Relaxed structures from a DFT study of C on O's site in a stack of monoclinic HfO2(010) between W(110) electrodes

They can include metastable forms and reference structures, such as a clean host or a free molecule. Learned potentials proposed many of the starting structures, and made any amorphous part.

A periodic cell (Hf56O112W75), relaxed in r2SCAN:
243
Lattice="10.59 0 0 -1.6816 10.0883 0 0.0803 -0.7164 30.0287" pbc="T T T"
W 5.82 4.951 0.013
W 5.623 2.313 0.107
W 8.583 5.607 0.133
W 0.826 6.223 0.068
W 3.393 6.934 0.126
W 6.18 7.618 0.053
W 3.28 4.301 0.175
W 4.174 0.533 2.192
W 6.901 1.212 2.17
W 9.608 1.887 2.17
W 1.724 2.547 2.204
W -0.717 4.565 2.206
W 7.421 6.603 2.235
W 4.959 8.626 2.201
W 7.688 9.286 2.201
W -0.201 9.96 2.197
W 4.436 3.23 2.255
W 7.157 3.911 2.253
W 1.972 5.236 2.27
W 4.732 5.921 2.291
W -0.466 7.274 2.251
W 2.246 7.946 2.26
W 8.142 0.213 4.426
W 0.257 0.886 4.436
W 8.398 2.898 4.437
W 6.205 7.615 4.449
W 3.742 9.637 4.447
W 2.962 1.557 4.455
W 5.683 2.219 4.459
W 0.508 3.566 4.471
W 3.221 4.242 4.496
W 5.943 4.915 4.471
W 8.66 5.591 4.474
W 0.765 6.269 4.488
W 3.482 6.945 4.486
W 8.91 8.286 4.452
W 1.017 8.963 4.467
W 1.48 -0.119 6.691
W 4.177 0.563 6.689
W 6.922 1.224 6.658
W 9.631 1.884 6.665
W 1.737 2.588 6.731
W 4.445 3.24 6.729
W 7.182 3.912 6.703
W -0.689 4.593 6.736
W 1.985 5.247 6.727
W 4.722 5.931 6.683
W 7.465 6.594 6.694
W -0.46 7.27 6.735
W 2.265 7.962 6.695
W 5.002 8.639 6.661
W 7.682 9.28 6.675
W 0.165 0.849 8.835
W 8.465 2.866 8.782
W 3.449 6.955 8.783
W 6.2 7.566 8.823
W 3.759 9.66 8.801
W 5.718 2.17 8.929
W 3.269 4.303 8.909
W 6.007 4.902 8.886
W 0.93 9.023 8.892
W 8.161 0.23 8.966
W 2.911 1.594 8.971
W 0.789 6.358 8.954
W 8.9 8.228 9.028
W 0.548 3.593 9.061
W 8.684 5.582 9.053
O 2.264 3.186 10.397
O 9.438 3.937 10.443
O 4.621 4.716 10.568
O 2.771 0.184 10.679
O 5.558 7.429 10.78
O 3.669 9.327 10.798
O 7.929 0.008 10.921
O 5.862 2.329 11.023
Hf 7.283 8.462 11.448
Hf 1.948 8.574 11.535
Hf 3.928 2.902 11.617
Hf 7.766 3.416 11.571
Hf 1.006 0.645 11.869
Hf 0.001 5.62 11.893
Hf 6.292 0.508 12.069
Hf 5.386 5.901 12.062
O 1.701 6.774 12.452
O 2.571 1.775 12.693
O 7.084 6.843 12.732
O 7.819 1.821 12.773
O 9.133 4.374 12.935
O 8.491 9.458 12.871
O 3.931 4.402 13.04
O 6.533 4.384 13.021
O 0.503 9.343 13.029
O 1.153 4.449 13.075
O 3.112 9.475 13.168
O -0.035 1.803 13.254
O 5.081 1.9 13.284
O -0.853 6.821 13.303
O 5.791 9.364 13.267
O 4.308 6.895 13.39
Hf 2.611 5.746 14.022
Hf 8.908 0.681 14.095
Hf 8.042 5.735 14.112
Hf 3.514 0.703 14.163
Hf 0.029 3.452 14.494
Hf -0.797 8.496 14.513
Hf 5.294 3.518 14.617
Hf 4.451 8.535 14.642
O 8.919 2.4 15.216
O 2.674 7.465 15.199
O 8.081 7.473 15.209
O 3.623 2.425 15.286
O 2.276 -0.198 15.58
O 10.258 -0.176 15.598
O 1.461 4.859 15.579
O 6.751 4.859 15.564
O 9.409 4.86 15.622
O 4.928 -0.165 15.725
O 7.611 -0.157 15.669
O 4.095 4.891 15.669
O 0.967 2.406 15.97
O 6.261 2.398 15.989
O 0.092 7.453 16.01
O 5.403 7.453 16.042
Hf 2.664 3.503 16.716
Hf 7.983 3.463 16.686
Hf 1.822 8.515 16.727
Hf 7.146 8.527 16.7
Hf 0.927 0.701 17.129
Hf 0.091 5.722 17.123
Hf 6.242 0.689 17.167
Hf 5.381 5.74 17.164
O 2.651 1.746 17.801
O 7.965 1.757 17.811
O 1.828 6.782 17.808
O 7.133 6.781 17.793
O 8.421 9.403 18.147
O 1.304 4.347 18.25
O 6.602 4.336 18.223
O 3.951 4.363 18.194
O 9.254 4.352 18.154
O 0.465 9.393 18.236
O 3.119 9.388 18.209
O 5.776 9.385 18.267
O 0.024 1.757 18.612
O 5.316 1.761 18.626
O -0.796 6.778 18.621
O 4.483 6.794 18.642
Hf 3.583 0.717 19.294
Hf 8.881 0.699 19.297
Hf 8.039 5.729 19.282
Hf 2.74 5.754 19.313
Hf 0.029 3.482 19.739
Hf 5.321 3.493 19.737
Hf -0.788 8.505 19.728
Hf 4.495 8.539 19.753
O 8.879 2.443 20.372
O 3.579 2.456 20.378
O 2.764 7.477 20.423
O 8.064 7.468 20.365
O 2.319 -0.178 20.749
O 6.75 4.876 20.728
O 7.601 -0.165 20.756
O 10.257 -0.176 20.829
O 1.463 4.888 20.768
O 4.955 -0.159 20.871
O 4.107 4.871 20.893
O 9.401 4.872 20.87
O 0.951 2.439 21.207
O 6.232 2.424 21.205
O 0.133 7.478 21.227
O 5.428 7.46 21.202
Hf 2.671 3.502 21.908
Hf 7.948 3.494 21.877
Hf 7.154 8.519 21.86
Hf 1.859 8.556 21.907
Hf 0.97 0.687 22.3
Hf 0.12 5.741 22.344
Hf 6.221 0.73 22.352
Hf 5.375 5.764 22.359
O 7.989 1.736 22.946
O 2.712 1.755 22.935
O 7.151 6.794 22.992
O 1.857 6.844 23.062
O 6.561 4.32 23.327
O 5.789 9.327 23.316
O 9.245 4.319 23.402
O 1.311 4.352 23.434
O 3.915 4.41 23.449
O 8.48 9.329 23.359
O 0.506 9.415 23.416
O 3.148 9.423 23.395
O 0.091 1.72 23.783
O -0.709 6.774 23.845
O 5.334 1.825 23.864
O 4.473 6.822 23.863
Hf 8.888 0.617 24.372
Hf 8.057 5.72 24.429
Hf 3.567 0.767 24.515
Hf 2.723 5.774 24.528
Hf -0.034 3.413 24.944
Hf 4.538 8.632 24.91
Hf 5.263 3.557 24.971
Hf -0.691 8.56 24.973
O 7.361 0.109 25.617
O 9.05 2.177 25.625
O 3.471 2.51 25.63
O 6.668 4.953 25.703
O 8.397 7.271 25.693
O 2.37 -0.169 25.91
O 4.924 -0.062 25.949
O 1.311 4.923 25.914
O 3.043 7.378 25.957
O 10.139 -0.378 26.098
O 9.239 4.663 26.198
O 3.955 4.919 26.232
O 5.791 7.601 26.319
O 0.842 2.4 26.518
O 0.432 7.54 26.45
O 6.13 2.644 26.592
Hf 2.463 3.574 27.076
Hf 1.944 8.841 27.147
Hf 7.47 4.042 27.346
Hf 7.495 8.104 27.304
Hf 6.418 0.727 27.387
Hf 9.939 1.238 27.415
Hf -0.157 5.888 27.398
Hf 4.503 6.553 27.511
O 8.246 -0.256 27.913
O 8.22 2.182 27.93
O 3.994 8.726 27.889
O 6.092 5.366 28.242
O 8.597 6.41 28.163
O 0.753 4.313 28.363
O 4.581 0.903 28.472
O 2.423 2.433 28.783
W 8.218 -0.546 29.938
W 3.066 0.759 29.904
W 3.781 8.771 29.891
W 0.371 0.069 30.003
W 8.436 2.274 29.953
W 0.584 2.776 29.955
W 9.019 7.527 29.988
W 1.081 8.201 30.021
